Relaxed point defects in HfMoC2 (R3m)

Each is one defect in a periodic cell, named by the atoms that it adds and removes. Nearby atoms may have rearranged, and its site needn't be the most stable one. Unless it was free, the lattice is the bulk crystal's, which may come from another functional.

One interstitial Ni atom (C32Hf16Mo16Ni), relaxed in r2SCAN with the lattice free:
65
Lattice="-6.2611 -3.6149 -5.4579 0 -7.2297 5.4579 -6.2611 3.6149 5.4579" pbc="T T T"
Ni -6.267 -5.418 -3.782
Mo -6.267 -3.452 -2.499
C -6.267 -7.237 -1.303
C -7.842 -4.508 -1.303
C -4.691 -4.508 -1.303
C -9.387 -1.8 -1.311
C -3.146 -1.8 -1.311
C -6.267 -1.748 -1.25
Hf -7.835 -8.125 0.036
Hf -4.698 -8.125 0.036
Hf -9.396 -5.423 0.036
Hf -6.267 -5.418 0.003
Hf -3.138 -5.423 0.036
Hf -7.827 -2.706 0.036
Hf -4.707 -2.706 0.036
Hf -9.391 0.008 0.013
Hf -6.267 0.018 0.04
Hf -3.142 0.008 0.013
C -10.886 -0.855 1.541
C -1.647 -0.855 1.541
C -6.267 -9.012 1.561
C -7.832 -6.322 1.562
C -4.701 -6.322 1.562
C -9.379 -3.621 1.561
C -6.267 -3.61 1.562
C -3.154 -3.621 1.561
C -7.835 -0.895 1.561
C -4.698 -0.895 1.561
Mo -7.827 -8.118 2.919
Mo -4.707 -8.118 2.919
Mo -9.385 -5.419 2.919
Mo -6.267 -5.418 2.903
Mo -3.148 -5.419 2.919
Mo -7.825 -2.717 2.919
Mo -4.708 -2.717 2.919
Mo -9.39 0.009 2.905
Mo -6.267 0.001 2.905
Mo -3.144 0.009 2.905
Mo -10.826 -2.786 2.959
Mo -1.708 -2.786 2.959
C -10.955 -6.314 4.147
C -1.578 -6.314 4.147
C -7.834 -0.909 4.147
C -4.699 -0.909 4.147
C -6.267 1.812 4.114
C -7.821 -6.316 4.154
C -4.712 -6.316 4.154
C -9.349 -3.638 4.208
C -6.267 -3.623 4.154
C -3.184 -3.638 4.208
Hf -7.859 0.892 5.421
Hf -4.674 0.892 5.421
Hf -7.82 -4.521 5.497
Hf -4.713 -4.521 5.497
Hf -6.267 -1.81 5.47
C -9.395 -5.423 7.019
C -6.267 -5.418 7.027
C -3.138 -5.423 7.019
C -7.826 -2.706 7.019
C -4.707 -2.706 7.019
C -6.267 -0.083 6.999
Mo -7.835 -4.512 8.363
Mo -4.698 -4.512 8.363
Mo -6.267 -1.812 8.362
Hf -6.267 -3.579 10.879
